Relaxed point defects in InAl3Sb4 (P-43m)

Each is one defect in a periodic cell, named by the atoms that it adds and removes. Nearby atoms may have rearranged, and its site needn't be the most stable one. Unless it was free, the lattice is the bulk crystal's, which may come from another functional.

One Sb vacancy (Al18In6Sb23, charge +3), relaxed in r2SCAN+rVV10:
47
Lattice="-6.2446 -6.2446 6.2446 -6.2446 6.2446 6.2446 -6.2446 0 -12.4892" pbc="T T T"
Sb -7.889 -1.623 -10.803
Sb -7.899 1.549 -7.806
Al -9.037 -2.79 -6.586
In -6.208 0.01 -6.201
Al -9.39 3.102 -6.211
Sb -7.846 -1.621 -4.58
Sb -10.881 1.604 -4.634
Al -9.363 0.043 -3.131
Al -3.11 -0.014 -3.112
Al -12.458 3.104 -3.145
Al -6.217 3.088 -3.101
Al -12.845 -2.792 -2.797
Sb -7.849 -4.583 -1.617
Sb -17.05 -1.625 -1.64
Sb -10.811 -1.635 -1.632
Sb -4.621 -1.616 -1.619
Sb -14.055 1.555 -1.649
Sb -7.849 1.608 -1.608
Sb -10.911 4.585 -1.562
Al -9.38 -3.155 0.042
In -12.416 0.012 0.008
In -6.259 -0.039 -0.026
Al -9.329 3.097 0.034
Sb -10.858 -4.651 1.644
Sb -14.029 -1.66 1.554
Sb -7.869 -1.616 1.6
Sb -10.826 1.586 1.627
Sb -4.687 1.61 1.58
Sb -7.849 4.648 1.619
Al -6.254 -3.131 3.067
Al -9.339 -0.019 3.141
Al -3.183 0.051 3.086
Al -12.425 3.091 3.102
Al -6.254 3.123 3.111
Al -15.277 -0.333 3.432
Sb -7.88 -4.559 4.625
Sb -10.872 -1.611 4.62
Sb -4.699 -1.579 4.589
Sb -7.852 1.626 4.63
In -6.512 5.979 5.978
In -12.488 -0.026 6.227
In -6.248 0.041 6.243
Al -9.368 3.121 6.232
Al -9.434 -3.128 6.258
Sb -7.913 -1.563 7.801
Sb -10.91 1.633 7.811
Al -9.418 0.06 9.315

One Sb vacancy (Al18In6Sb23, charge -3), relaxed in r2SCAN+rVV10:
47
Lattice="-6.2446 -6.2446 6.2446 -6.2446 6.2446 6.2446 -6.2446 0 -12.4892" pbc="T T T"
Sb -7.686 -1.404 -10.965
Al -9.358 -0.112 -9.286
Sb -7.906 1.614 -7.82
Sb -10.783 -1.839 -7.719
In -6.348 -0.131 -6.27
In -12.465 -0.144 -6.226
Al -9.396 3.214 -6.236
Al -9.553 -3.813 -5.951
In -12.088 -5.443 -5.868
Sb -7.974 -1.804 -4.684
Sb -10.887 1.598 -4.652
Sb -13.958 -1.843 -4.548
Al -12.178 -3.821 -3.308
Al -9.397 -0.09 -3.162
Al -3.145 0.033 -3.15
Al -6.258 -3.128 -3.105
Al -15.522 -0.12 -3.12
Al -12.468 3.208 -3.147
Sb -10.803 4.841 -1.784
Sb -10.918 -1.791 -1.73
Sb -14.054 1.605 -1.658
Sb -7.898 1.599 -1.663
Sb -7.875 -4.639 -1.618
Sb -4.608 -1.608 -1.61
Sb -17.222 -1.413 -1.459
In -12.507 -0.135 -0.091
Al -9.421 3.197 -0.102
Al -9.362 -3.119 -0.004
In -6.241 0.044 -0.002
Sb -10.911 1.607 1.528
Sb -10.977 -4.638 1.572
Sb -7.846 -1.597 1.624
Sb -7.865 4.621 1.599
Sb -14.284 -1.401 1.684
Sb -4.617 1.609 1.68
Al -16.004 0.8 2.761
Al -12.594 -3.036 3.05
Al -9.375 0.047 3.11
Al -6.232 -3.144 3.15
Al -6.214 3.191 3.206
Sb -7.838 -4.689 4.634
Sb -10.886 -1.623 4.617
Sb -7.817 1.588 4.676
Al -9.329 -3.146 6.231
In -12.472 0.024 6.239
Al -9.26 3.204 6.295
Sb -10.789 1.607 7.86

One Sb vacancy (Al18In6Sb23, charge +1), relaxed in r2SCAN+rVV10:
47
Lattice="-6.2446 -6.2446 6.2446 -6.2446 6.2446 6.2446 -6.2446 0 -12.4892" pbc="T T T"
Sb -7.863 1.5 -7.807
Sb -10.933 4.697 -7.758
Al -9.108 -2.869 -6.55
Al -9.377 3.11 -6.29
In -6.133 -0.034 -6.198
Sb -14.003 4.708 -4.7
Sb -7.858 -1.616 -4.607
Sb -10.891 1.636 -4.642
Al -9.387 0.039 -3.146
Al -12.55 3.118 -3.146
Al -6.265 3.108 -3.119
Al -3.003 0 -2.983
Al -12.826 -2.857 -2.847
Sb -8.029 -4.731 -1.803
Sb -14.12 1.519 -1.669
Sb -10.893 4.611 -1.679
Sb -10.832 -1.645 -1.633
Sb -4.643 -1.633 -1.619
Sb -7.842 1.575 -1.594
Al -9.352 -3.215 -0.025
In -12.492 -0.038 0.008
In -6.222 -0.032 0.045
Al -9.349 3.139 -0.03
In -18.103 0.206 0.608
Sb -7.87 -1.676 1.601
Sb -14.136 -1.638 1.585
Sb -10.877 1.612 1.576
Sb -4.642 1.651 1.638
Sb -7.861 4.653 1.609
Sb -10.807 -4.656 1.697
Al -15.923 0.001 2.784
Al -3.109 -0.025 3.047
Al -6.302 -3.217 3.141
Al -9.382 -0.033 3.086
Al -12.508 3.062 3.13
Al -6.266 3.167 3.165
Sb -10.867 -1.648 4.618
Sb -4.697 -1.599 4.565
Sb -7.876 1.593 4.605
Sb -7.6 -4.767 4.895
In -12.553 -0.011 6.141
Al -9.342 -3.196 6.201
In -6.238 0.032 6.239
Al -9.324 3.152 6.229
Sb -7.925 -1.569 7.8
Sb -10.929 1.633 7.776
Al -9.505 -0.016 9.327

One Sb vacancy (Al18In6Sb23, charge -1), relaxed in r2SCAN+rVV10:
47
Lattice="-6.2446 -6.2446 6.2446 -6.2446 6.2446 6.2446 -6.2446 0 -12.4892" pbc="T T T"
Sb -7.834 -1.524 -10.854
Al -9.452 -0.182 -9.193
Sb -7.973 1.581 -7.824
Sb -10.831 -1.925 -7.57
In -6.217 -0.059 -6.359
Al -9.44 3.192 -6.252
In -12.498 -0.098 -6.221
Al -9.275 -3.689 -5.832
In -12.41 -5.554 -5.505
Sb -7.812 -1.688 -4.696
Sb -10.898 1.596 -4.642
Al -12.66 -3.477 -3.429
Al -9.362 -0.08 -3.206
Al -6.256 3.108 -3.169
Al -3.08 0.015 -3.088
Al -12.452 3.2 -3.132
Al -15.67 0.004 -3.022
Sb -10.897 -1.884 -1.897
Sb -10.733 4.891 -1.921
Sb -7.827 -4.637 -1.72
Sb -7.874 1.574 -1.658
Sb -4.6 -1.592 -1.587
Sb -14.024 1.607 -1.628
Sb -17.282 -1.309 -1.297
In -12.393 -0.166 -0.21
Al -9.368 3.24 -0.153
Al -9.36 -3.173 -0.084
In -6.241 0.041 0.049
Sb -10.87 1.614 1.45
Sb -14.055 -1.597 1.532
Sb -10.871 -4.67 1.578
Sb -7.866 -1.648 1.595
Sb -7.849 4.642 1.6
Sb -4.651 1.61 1.771
Al -15.53 0.463 2.508
Al -9.366 0.037 3.055
Al -12.411 3.137 3.098
Al -6.274 -3.147 3.206
Al -6.232 3.259 3.272
Sb -10.89 -1.613 4.589
Sb -7.839 1.594 4.651
Sb -7.83 -4.671 4.756
In -12.486 0.013 6.208
Al -9.434 -3.139 6.256
Al -9.318 3.151 6.278
Sb -7.969 -1.618 7.894
Sb -10.884 1.639 7.871

One Sb vacancy (Al18In6Sb23, charge -2, atomic moments summing to 0.4 μB), relaxed in r2SCAN+rVV10:
47
Lattice="-6.2446 -6.2446 6.2446 -6.2446 6.2446 6.2446 -6.2446 0 -12.4892" pbc="T T T"
Sb -7.716 -1.412 -10.925
Al -9.409 -0.143 -9.262
Sb -7.966 1.59 -7.808
Sb -10.813 -1.862 -7.673
In -6.292 -0.113 -6.315
In -12.477 -0.104 -6.243
Al -9.435 3.194 -6.24
Al -9.499 -3.819 -5.896
In -12.144 -5.37 -5.608
Sb -7.932 -1.793 -4.716
Sb -10.904 1.597 -4.635
Al -12.571 -3.53 -3.382
Al -9.379 -0.101 -3.203
Al -6.273 3.122 -3.172
Al -15.628 -0.028 -3.053
Al -3.082 0.022 -3.098
Al -12.473 3.21 -3.138
Sb -10.915 -1.853 -1.834
Sb -10.762 4.843 -1.839
Sb -7.828 -4.649 -1.665
Sb -7.886 1.568 -1.666
Sb -4.602 -1.602 -1.603
Sb -14.053 1.615 -1.633
Sb -17.258 -1.344 -1.352
In -12.44 -0.145 -0.169
Al -9.376 -3.171 -0.059
Al -9.38 3.209 -0.12
In -6.24 0.035 0.024
Sb -10.887 1.607 1.487
Sb -10.911 -4.686 1.581
Sb -14.109 -1.56 1.589
Sb -7.878 -1.629 1.592
Sb -7.841 4.633 1.603
Sb -4.637 1.616 1.72
Al -15.647 0.469 2.643
Al -9.372 0.042 3.081
Al -12.46 3.129 3.105
Al -6.274 -3.129 3.176
Al -6.214 3.234 3.25
Sb -10.886 -1.62 4.601
Sb -7.802 -4.681 4.727
Sb -7.835 1.603 4.661
Al -9.389 -3.146 6.235
In -12.455 0.022 6.237
Al -9.271 3.204 6.296
Sb -7.903 -1.66 7.894
Sb -10.838 1.654 7.875

One Sb vacancy (Al18In6Sb23, charge -4, atomic moments summing to 0.4 μB), loosely relaxed in r2SCAN+rVV10:
47
Lattice="-6.2446 -6.2446 6.2446 -6.2446 6.2446 6.2446 -6.2446 0 -12.4892" pbc="T T T"
Sb -7.702 -1.467 -10.966
Al -9.322 -0.096 -9.3
Sb -7.815 1.644 -7.901
Sb -10.777 -1.785 -7.736
In -6.326 -0.107 -6.29
Al -9.357 3.159 -6.275
In -12.467 -0.115 -6.24
In -11.995 -5.579 -5.779
Al -9.675 -3.708 -5.826
Sb -7.955 -1.74 -4.676
Sb -13.966 -1.787 -4.556
Sb -10.886 1.603 -4.648
Al -12.054 -3.707 -3.43
Al -6.279 -3.116 -3.104
Al -15.539 -0.104 -3.102
Al -9.383 -0.058 -3.138
Al -3.11 0.044 -3.124
Al -12.509 3.155 -3.11
Sb -10.815 4.785 -1.776
Sb -7.935 -4.658 -1.678
Sb -10.923 -1.727 -1.702
Sb -4.609 -1.611 -1.611
Sb -14.145 1.636 -1.58
Sb -7.878 1.62 -1.639
Sb -17.213 -1.478 -1.484
In -12.544 -0.106 -0.07
Al -9.441 3.184 -0.08
Al -9.361 -3.109 -0.024
In -6.236 0.034 0.002
Sb -10.935 -4.647 1.573
Sb -7.842 -1.608 1.629
Sb -10.922 1.606 1.555
Sb -7.866 4.615 1.598
Sb -14.286 -1.45 1.68
Sb -4.598 1.603 1.659
Al -16.107 0.73 2.656
Al -12.572 -3.052 3.033
Al -9.382 0.034 3.112
Al -6.227 -3.142 3.175
Al -6.201 3.169 3.178
Sb -10.89 -1.629 4.62
Sb -7.779 -4.719 4.698
Sb -7.83 1.597 4.658
Al -9.306 -3.137 6.233
In -12.514 0.038 6.209
Al -9.29 3.178 6.3
Sb -10.825 1.589 7.859

One Al vacancy (Al17In6Sb24, charge -3), loosely relaxed in r2SCAN+rVV10:
47
Lattice="-6.2446 -6.2446 6.2446 -6.2446 6.2446 6.2446 -6.2446 0 -12.4892" pbc="T T T"
Sb -7.846 -1.579 -10.869
Al -9.316 0.038 -9.26
Sb -7.71 1.763 -8.03
Sb -10.864 -1.62 -7.818
In -6.358 0.046 -6.322
Al -9.313 3.013 -6.31
Al -9.421 -3.231 -6.176
In -12.562 -0.083 -6.161
Sb -7.878 -1.603 -4.645
Sb -10.873 1.594 -4.638
Sb -11.026 -4.481 -4.459
Sb -13.975 -1.767 -4.472
Al -6.269 -3.114 -3.138
Al -3.125 0.042 -3.123
Al -12.491 3.106 -3.121
Al -9.425 -0.05 -3.05
Sb -10.995 -1.767 -1.773
Sb -7.887 -4.629 -1.625
Sb -17.096 -1.607 -1.602
Sb -4.634 -1.603 -1.619
Sb -14.107 1.593 -1.604
Sb -7.858 1.621 -1.615
Sb -10.881 4.663 -1.624
Al -9.422 -3.033 -0.057
In -12.411 -0.083 -0.092
In -6.238 0.026 0.019
Al -9.38 3.145 -0.01
In -18.615 0.047 0.068
Sb -10.889 -4.636 1.566
Sb -14.112 -1.614 1.568
Sb -7.857 -1.609 1.617
Sb -10.898 1.611 1.59
Sb -4.6 1.615 1.627
Sb -7.853 4.646 1.619
Al -15.661 0.041 3.013
Al -12.497 -3.112 3.088
Al -9.367 0.03 3.122
Al -6.222 3.13 3.138
Al -6.24 -3.114 3.154
Sb -10.872 -1.613 4.626
Sb -7.847 -4.637 4.676
Sb -7.837 1.612 4.654
In -12.492 0.024 6.221
Al -9.309 -3.034 6.305
Al -9.353 3.144 6.259
Sb -10.875 1.617 7.861
Al -9.305 -0.053 9.293

One Al vacancy (Al17In6Sb24, charge -2, atomic moments summing to 0.5 μB), relaxed in r2SCAN+rVV10:
47
Lattice="-6.2446 -6.2446 6.2446 -6.2446 6.2446 6.2446 -6.2446 0 -12.4892" pbc="T T T"
Sb -7.852 -1.562 -10.853
Al -9.329 0.083 -9.293
Sb -7.777 1.835 -7.988
Sb -10.84 -1.602 -7.831
Sb -10.901 4.663 -7.805
In -6.301 0.103 -6.35
Al -9.377 3.061 -6.257
Al -9.362 -3.197 -6.224
In -12.424 -6.139 -6.149
In -12.551 -0.133 -6.143
Sb -7.835 -1.579 -4.692
Sb -10.901 1.571 -4.622
Sb -10.966 -4.41 -4.489
Sb -14.03 -1.825 -4.479
Al -15.566 -0.08 -3.157
Al -6.273 3.125 -3.152
Al -9.411 -0.079 -3.096
Al -3.122 0.028 -3.123
Al -12.491 3.121 -3.119
Sb -10.942 -1.828 -1.764
Sb -7.847 -4.619 -1.621
Sb -4.626 -1.617 -1.621
Sb -14.081 1.569 -1.62
Sb -7.878 1.595 -1.629
Sb -10.871 4.678 -1.637
In -12.422 -0.135 -0.111
Al -9.371 -3.066 -0.027
In -6.242 0.013 0.002
Al -9.38 3.137 -0.021
Sb -10.876 -4.62 1.583
Sb -14.13 -1.598 1.587
Sb -7.839 -1.61 1.624
Sb -10.891 1.577 1.558
Sb -4.64 1.625 1.62
Sb -7.859 4.632 1.619
Al -15.647 0.084 3.044
Al -9.368 0.015 3.12
Al -12.489 3.128 3.075
Al -6.218 -3.118 3.151
Al -6.249 3.125 3.166
Sb -10.89 -1.615 4.618
Sb -7.86 -4.618 4.662
Sb -7.845 1.577 4.685
In -12.483 0.014 6.235
Al -9.36 -3.062 6.277
Al -9.35 3.14 6.269
Sb -10.854 1.598 7.873

One In vacancy (Al18In5Sb24, charge -3), relaxed in r2SCAN+rVV10:
47
Lattice="-6.2446 -6.2446 6.2446 -6.2446 6.2446 6.2446 -6.2446 0 -12.4892" pbc="T T T"
Al -9.264 -0.104 -9.459
Sb -10.849 -1.627 -7.879
Sb -7.878 1.624 -7.889
Al -9.463 3.19 -6.358
In -6.261 0.004 -6.276
Al -9.468 -3.21 -6.17
Sb -11.114 -4.851 -4.861
Sb -13.845 4.854 -4.875
Sb -7.87 -1.625 -4.645
Sb -10.89 1.638 -4.644
Al -12.425 -3.209 -3.219
Al -12.598 3.184 -3.206
Al -6.235 -3.099 -3.101
Al -9.378 0.013 -3.135
Al -3.017 0.098 -3.032
Sb -10.885 4.629 -1.658
Sb -7.861 -4.649 -1.621
Sb -10.893 -1.623 -1.633
Sb -4.57 -1.612 -1.605
Sb -14.147 1.623 -1.633
Sb -7.844 1.612 -1.601
Al -9.364 -3.111 0
In -12.534 -0.002 -0.029
In -6.195 -0.001 0.022
Al -9.366 3.159 -0.001
Sb -10.866 -4.649 1.618
Sb -14.159 -1.611 1.599
Sb -7.832 -1.621 1.629
Sb -10.886 1.61 1.598
Sb -4.579 1.623 1.627
Sb -7.844 4.63 1.655
Al -15.711 0.098 3.028
Al -12.496 -3.099 3.097
Al -9.351 0.012 3.131
Al -6.302 -3.211 3.213
Al -6.13 3.184 3.199
Sb -10.857 -1.628 4.64
Sb -7.837 1.638 4.636
Sb -7.612 -4.853 4.857
Sb -4.883 4.854 4.869
Al -9.258 -3.212 6.165
In -6.242 -0.036 6.241
In -12.467 0.002 6.269
Al -9.265 3.189 6.35
Sb -7.878 -1.626 7.874
Sb -10.848 1.623 7.881
Al -9.464 -0.103 9.453

One In vacancy (Al18In5Sb24, charge -2, atomic moments summing to 0.5 μB), relaxed in r2SCAN+rVV10:
47
Lattice="-6.2446 -6.2446 6.2446 -6.2446 6.2446 6.2446 -6.2446 0 -12.4892" pbc="T T T"
Al -9.278 -0.088 -9.449
Sb -10.848 -1.605 -7.876
Sb -7.879 1.612 -7.871
Sb -11.086 4.844 -7.615
In -6.256 0.001 -6.25
Al -9.44 3.181 -6.339
Al -9.417 -3.173 -6.234
Sb -11.07 -4.761 -4.863
Sb -14.115 -1.604 -4.608
Sb -7.874 -1.629 -4.636
Sb -10.88 1.637 -4.65
Al -12.469 -3.194 -3.197
Al -12.564 3.2 -3.229
Al -6.242 -3.119 -3.115
Al -9.38 0.011 -3.133
Al -3.027 0.022 -3.022
Sb -7.887 -4.658 -1.651
Sb -14.126 1.634 -1.673
Sb -10.885 -1.637 -1.64
Sb -4.612 -1.628 -1.592
Sb -7.843 1.6 -1.593
Sb -10.89 4.632 -1.644
In -12.525 0.005 -0.054
Al -9.362 -3.124 0
In -6.206 -0.003 0.048
Al -9.365 3.145 -0.001
Sb -10.839 -4.657 1.649
Sb -14.121 -1.622 1.585
Sb -7.838 -1.648 1.65
Sb -10.883 1.599 1.592
Sb -7.83 4.629 1.636
Sb -4.606 1.629 1.663
Al -15.706 0.038 3.01
Al -12.491 -3.117 3.107
Al -9.349 0.009 3.129
Al -6.239 -3.202 3.198
Al -6.156 3.196 3.216
Sb -10.85 -1.636 4.63
Sb -7.841 1.634 4.639
Sb -7.672 -4.769 4.858
Al -9.31 -3.17 6.243
In -12.469 0 6.241
In -6.241 -0.018 6.243
Al -9.292 3.172 6.322
Sb -7.661 4.844 7.601
Sb -10.842 1.606 7.863
Al -9.453 -0.095 9.445

One interstitial Sb atom (Al18In6Sb25, charge +1), relaxed in r2SCAN+rVV10:
49
Lattice="-6.2446 -6.2446 6.2446 -6.2446 6.2446 6.2446 -6.2446 0 -12.4892" pbc="T T T"
Sb -7.835 -1.58 -10.862
Sb -7.79 1.639 -7.984
Al -9.249 -2.887 -6.384
Al -9.345 3.049 -6.359
In -6.146 0.079 -6.341
Sb -11.032 -4.179 -4.93
Sb -7.815 -1.458 -4.671
Sb -10.856 1.618 -4.688
Al -12.577 -2.871 -3.173
Al -6.103 -2.877 -3.22
Al -12.613 2.951 -3.197
Al -6.143 3.025 -3.153
Al -9.371 0.062 -3.118
Al -3.012 0.093 -3.115
Al -9.439 5.175 -3.051
Sb -10.084 -4.932 -2.425
Sb -10.909 -1.472 -1.579
Sb -4.533 -1.473 -1.611
Sb -14.24 1.574 -1.636
Sb -7.805 1.609 -1.619
Sb -7.571 -4.189 -1.464
Sb -11.128 4.129 -1.358
In -18.691 -0.002 0.018
In -6.205 0.032 0.02
In -12.52 0.159 0.022
Al -9.321 -2.884 0.086
Al -9.286 2.962 0.13
Sb -13.932 -1.808 1.445
Sb -10.744 -4.62 1.553
Sb -4.617 1.695 1.58
Sb -7.857 4.671 1.595
Sb -7.838 -1.445 1.72
Sb -10.871 1.59 1.735
Al -3.109 0.085 3.036
Al -6.233 -3.041 3.108
Al -6.25 3.157 3.099
Al -9.366 0.049 3.259
Sb -4.611 -1.489 4.538
Sb -10.883 -1.632 4.618
Sb -4.638 4.631 4.624
Sb -7.774 -4.562 4.66
Sb -7.849 1.699 4.654
Al -9.345 -3.072 6.237
In -12.509 -0.009 6.183
In -6.241 0.037 6.196
Al -9.352 3.194 6.241
Sb -7.96 -1.437 7.814
Sb -10.949 1.691 7.786
Al -9.529 0.056 9.322

One interstitial Sb atom (Al18In6Sb25, charge +3), relaxed in r2SCAN+rVV10:
49
Lattice="-6.2446 -6.2446 6.2446 -6.2446 6.2446 6.2446 -6.2446 0 -12.4892" pbc="T T T"
Sb -7.925 1.512 -7.78
Al -9.241 -3.26 -6.329
In -6.19 -0.02 -6.253
Al -9.359 3.133 -6.257
Sb -10.966 -1.519 -4.737
Sb -10.888 -4.703 -4.643
Sb -7.797 -1.643 -4.621
Sb -10.878 1.609 -4.632
Al -3.148 -0.017 -3.151
Al -12.519 3.129 -3.117
Al -12.583 -3.266 -3.011
Al -9.237 0.075 -2.989
Sb -14.032 1.506 -1.68
Sb -7.835 -4.68 -1.598
Sb -10.868 -1.659 -1.566
Sb -4.665 -1.597 -1.641
Sb -10.874 4.607 -1.644
Sb -7.775 1.687 -1.527
Al -9.303 -3.188 0.018
In -12.5 -0.035 0.032
In -6.225 -0.02 0.021
Al -9.374 3.149 0.013
Sb -10.886 -4.627 1.608
Sb -14.113 -1.646 1.624
Sb -7.845 -1.619 1.613
Sb -10.887 1.607 1.575
Sb -4.631 1.616 1.622
Sb -7.866 4.663 1.589
Al -6.3 -3.188 3.12
Al -12.458 -3.106 3.127
Al -9.404 -0.031 3.073
Al -3.131 -0.005 3.103
Al -6.237 3.172 3.064
Al -15.574 -0.02 3.151
Al -12.471 3.041 3.17
Sb -8.012 1.764 4.476
Sb -7.89 -4.68 4.611
Sb -4.634 -1.659 4.612
Sb -10.857 -1.606 4.642
Sb -4.634 4.615 4.634
In -6.457 0.181 6.031
Al -9.379 -3.183 6.193
In -6.293 6.214 6.196
In -12.465 -0.015 6.251
Al -9.429 3.172 6.251
Sb -7.878 -1.647 7.839
Sb -10.875 1.616 7.857
Sb -7.866 4.62 7.855
Al -9.399 -0.007 9.358

One interstitial Sb atom (Al18In6Sb25, charge -1), relaxed in r2SCAN+rVV10:
49
Lattice="-6.2446 -6.2446 6.2446 -6.2446 6.2446 6.2446 -6.2446 0 -12.4892" pbc="T T T"
Sb -7.857 -1.549 -10.866
Sb -7.885 1.674 -7.823
Al -9.469 -3.054 -6.201
In -12.478 0.003 -6.243
In -6.341 -0.02 -6.235
Al -9.362 3.207 -6.217
Sb -11.92 -3.545 -5.216
Sb -10.874 1.666 -4.66
Sb -7.94 -1.596 -4.568
Al -3.097 0.016 -3.178
Al -12.457 3.17 -3.17
Al -6.275 -3.081 -3.098
Al -9.395 0.082 -3.099
Al -6.115 3.036 -3.06
Al -12.654 -2.812 -2.885
Sb -4.603 -1.586 -1.653
Sb -7.851 1.641 -1.582
Sb -14.087 1.774 -1.616
Sb -7.836 -4.573 -1.522
Sb -10.863 -1.473 -1.492
Sb -10.911 4.593 -1.516
In -6.24 -0.026 -0.042
Al -9.389 -3.079 0.056
In -12.584 0.084 0.061
Al -9.382 3.103 0.061
Sb -16.208 0.621 1.079
Sb -4.61 1.663 1.451
Sb -10.877 -4.696 1.572
Sb -7.895 -1.527 1.628
Sb -7.833 4.628 1.601
Sb -13.969 -1.716 1.72
Sb -10.922 1.647 1.668
Al -3.111 0.166 3.018
Al -6.213 3.065 3.021
Al -6.252 -2.98 3.129
Al -9.38 0.081 3.151
Al -15.464 -0.159 3.388
Sb -4.554 -1.444 4.523
Sb -4.637 4.58 4.506
Sb -7.848 -4.602 4.558
Sb -10.826 -1.581 4.641
Sb -7.824 1.661 4.631
Al -9.252 -3.028 6.247
Al -9.341 3.178 6.234
In -6.267 6.17 6.161
In -12.452 0.012 6.268
Sb -10.943 1.753 7.84
Sb -8.015 -1.347 7.962
Al -9.495 0.237 9.451

One interstitial Sb atom (Al18In6Sb25, charge -3), relaxed in r2SCAN+rVV10:
49
Lattice="-6.2446 -6.2446 6.2446 -6.2446 6.2446 6.2446 -6.2446 0 -12.4892" pbc="T T T"
Al -9.332 0.009 -9.32
Sb -10.827 -1.649 -7.804
Sb -7.94 1.722 -7.762
In -6.273 -0.019 -6.313
Al -9.382 3.432 -6.252
Al -9.38 -3.371 -6.232
In -12.456 -0.021 -6.183
Sb -7.901 -1.649 -4.691
Sb -10.791 1.716 -4.725
Sb -4.554 1.478 -4.639
Sb -14.204 -1.433 -4.475
Sb -11.161 -4.318 -4.371
Al -12.322 3.392 -3.338
Al -6.236 -3.071 -3.153
Al -9.39 0.011 -3.17
Al -3.006 -0.047 -3.112
Al -12.642 -2.838 -2.879
Al -6.007 2.857 -2.89
Al -15.715 0.053 -2.795
Sb -13.845 1.924 -1.856
Sb -10.759 4.819 -1.767
Sb -7.843 -4.626 -1.694
Sb -4.557 -1.669 -1.644
Sb -7.846 1.492 -1.556
Sb -10.889 -1.449 -1.465
In -18.538 0.02 -0.105
Al -9.461 3.128 -0.142
Al -9.386 -3.157 -0.036
In -6.237 -0.172 -0.02
Sb -15.656 -0.1 -0.012
In -12.685 0.06 0.079
Sb -1.583 -1.466 1.477
Sb -4.635 1.467 1.538
Sb -7.925 4.563 1.48
Sb -7.915 -1.658 1.627
Sb -10.917 1.636 1.582
Sb -13.772 -1.898 1.932
Al -15.527 0.091 2.794
Al -6.494 2.819 2.849
Al -6.24 -3.07 3.138
Al -9.474 -0.056 3.112
Sb -4.976 4.283 4.272
Sb -7.932 1.474 4.634
Sb -7.797 -4.601 4.66
Sb -10.801 -1.692 4.762
In -12.483 0.016 6.239
Al -9.333 3.084 6.28
Al -9.261 -3.125 6.392
Sb -10.876 1.609 7.933

One interstitial Sb atom (Al18In6Sb25, charge -2, atomic moments summing to 0.3 μB), relaxed in r2SCAN+rVV10:
49
Lattice="-6.2446 -6.2446 6.2446 -6.2446 6.2446 6.2446 -6.2446 0 -12.4892" pbc="T T T"
Al -9.365 0.092 -9.362
Sb -10.81 -1.586 -7.894
Sb -7.929 1.758 -7.782
In -6.259 0.034 -6.331
In -12.364 0.092 -6.349
Al -9.436 -3.105 -6.177
In -12.573 -6.116 -6.077
Al -9.129 3.06 -5.747
Sb -7.853 -1.57 -4.658
Sb -13.962 -1.417 -4.675
Sb -10.899 1.578 -4.501
Sb -11.051 -4.348 -4.446
Al -6.276 -3.114 -3.156
Al -9.359 -0.035 -3.059
Al -3.075 -0.008 -3.149
Al -12.529 3.169 -3.095
Al -12.559 -2.851 -2.93
Al -5.963 3 -2.876
Sb -7.919 -4.645 -1.705
Sb -4.622 -1.616 -1.7
Sb -10.865 4.685 -1.695
Sb -7.827 1.58 -1.572
Sb -14.163 1.661 -1.596
Sb -10.836 -1.533 -1.43
Sb -16.294 -0.84 -0.089
Al -9.434 3.13 -0.073
Al -9.331 -3.162 0.032
In -6.229 -0.101 -0.037
In -12.606 0 0.078
Sb -4.651 1.571 1.52
Sb -7.932 4.67 1.468
Sb -10.844 -4.696 1.61
Sb -7.864 -1.604 1.641
Sb -1.673 -1.589 1.636
Sb -10.905 1.634 1.594
Sb -13.75 -1.69 2.006
Al -15.685 -0.009 2.884
Al -6.437 3.094 2.928
Al -6.227 -3.071 3.134
Al -9.394 0.021 3.116
Sb -7.814 -4.625 4.616
Sb -7.882 1.641 4.613
Sb -10.701 -1.612 4.77
In -12.505 0.02 6.148
Al -9.387 3.184 6.209
Al -9.202 -3.11 6.367
Sb -10.949 1.711 7.761
Al -9.411 0.115 9.219
Sb -10.436 -2.186 9.927

One interstitial Sb atom (Al18In6Sb25, charge -4, atomic moments summing to 0.3 μB), relaxed in r2SCAN+rVV10:
49
Lattice="-6.2446 -6.2446 6.2446 -6.2446 6.2446 6.2446 -6.2446 0 -12.4892" pbc="T T T"
Al -9.328 0.013 -9.328
Sb -10.822 -1.643 -7.805
Sb -7.935 1.732 -7.768
In -6.268 -0.018 -6.318
Al -9.376 -3.362 -6.235
In -12.461 -0.019 -6.181
Al -9.38 3.423 -6.249
Sb -7.901 -1.645 -4.689
Sb -10.797 1.723 -4.718
Sb -4.541 1.469 -4.639
Sb -14.21 -1.427 -4.465
Sb -11.152 -4.283 -4.373
Al -12.331 3.405 -3.348
Al -6.236 -3.077 -3.163
Al -9.393 0.011 -3.161
Al -2.992 -0.057 -3.109
Al -12.631 -2.826 -2.874
Al -5.999 2.848 -2.888
Al -15.715 0.068 -2.786
Sb -13.853 1.961 -1.864
Sb -10.753 4.822 -1.777
Sb -7.843 -4.627 -1.695
Sb -4.561 -1.669 -1.654
Sb -7.842 1.485 -1.553
Sb -10.889 -1.437 -1.443
Al -9.475 3.124 -0.152
In -18.514 0.022 -0.111
Al -9.381 -3.15 -0.032
In -6.241 -0.189 -0.02
Sb -15.648 -0.105 -0.009
In -12.721 0.055 0.083
Sb -1.584 -1.453 1.456
Sb -4.639 1.461 1.533
Sb -7.932 4.557 1.474
Sb -7.911 -1.657 1.645
Sb -10.925 1.626 1.569
Sb -13.787 -1.932 1.956
Al -15.529 0.1 2.785
Al -6.498 2.815 2.852
Al -6.235 -3.074 3.149
Al -9.491 -0.066 3.108
Sb -4.96 4.262 4.26
Sb -7.944 1.465 4.632
Sb -7.794 -4.607 4.667
Sb -10.797 -1.698 4.769
In -12.486 0.004 6.237
Al -9.336 3.089 6.278
Al -9.25 -3.127 6.402
Sb -10.878 1.607 7.93
